Relaxed surfaces of BeZnTe2 (P-4m2)

Miller indices refer to the conventional cell with roughly a = 4.1 Å, c = 5.9 Å. A slab's termination, or an adsorbate's site, needn't be the most stable one. Unless it was free, the lattice is the bulk crystal's, which may come from another functional.

A (100) slab (4 Be, 8 Te and 4 Zn atoms), relaxed in r2SCAN+rVV10 with the first 8 atoms held:
16
Lattice="4.133 0 0 0 5.898 0 0 0 28.7255" pbc="T T F"
Be 0 0 11.263
Te 2.067 1.355 11.263
Zn 2.067 2.949 13.33
Te 0 4.543 13.33
Be 0 0 15.396
Te 2.067 1.355 15.396
Zn 2.067 2.949 17.463
Te 0 4.543 17.463
Te 2.067 1.398 6.924
Be 0 0.372 7.634
Zn 2.067 2.88 9.098
Te 0 4.501 9.239
Te 2.067 1.333 19.532
Be 0 5.871 19.57
Zn 2.067 3.353 21.091
Te 0 4.694 21.709

A (210) slab (7 Be, 14 Te and 7 Zn atoms), relaxed in r2SCAN+rVV10 with the first 12 atoms held:
28
Lattice="5.898 0 0 0 9.2417 0 0 0 28.1225" pbc="T T F"
Be 0 3.697 11.751
Te 4.543 8.318 11.751
Te 1.355 1.848 12.675
Zn 2.949 6.469 12.675
Be 0 0 13.599
Te 4.543 4.621 13.599
Zn 2.949 2.773 14.523
Te 1.355 7.393 14.523
Te 4.543 0.924 15.448
Be 0 5.545 15.448
Te 1.355 3.697 16.372
Zn 2.949 8.318 16.372
Te 4.874 6.384 7.895
Zn 3.061 7.971 8.22
Te 1.242 0.173 8.915
Zn 3.422 4.868 9.422
Te 4.659 2.734 9.875
Be 0.069 7.47 9.9
Zn 2.959 0.996 10.8
Te 1.369 5.562 10.794
Te 4.572 6.456 17.248
Be 5.889 1.71 17.309
Te 1.515 0.096 18.333
Zn 3.123 4.518 18.287
Be 0.516 7.238 18.595
Be 0.354 4.053 18.964
Te 4.552 2.532 19.2
Te 1.531 5.682 20.088

A (100) slab (6 Be, 12 Te and 6 Zn atoms), relaxed in r2SCAN+rVV10 with the first 8 atoms held:
24
Lattice="4.133 0 0 0 5.898 0 0 0 36.9915" pbc="T T F"
Be 0 0 15.396
Te 2.067 1.355 15.396
Zn 2.067 2.949 17.463
Te 0 4.543 17.463
Be 0 0 19.529
Te 2.067 1.355 19.529
Zn 2.067 2.949 21.596
Te 0 4.543 21.596
Te 2.067 1.383 6.914
Be 0 0.365 7.641
Zn 2.067 2.883 9.073
Te 0 4.498 9.253
Te 2.067 1.349 11.232
Be 0 5.883 11.304
Zn 2.067 2.934 13.311
Te 0 4.533 13.349
Te 2.067 1.351 23.659
Be 0 5.895 23.664
Zn 2.067 2.946 25.72
Te 0 4.55 25.732
Te 2.067 1.339 27.798
Be 0 5.878 27.839
Zn 2.067 3.362 29.354
Te 0 4.699 29.977
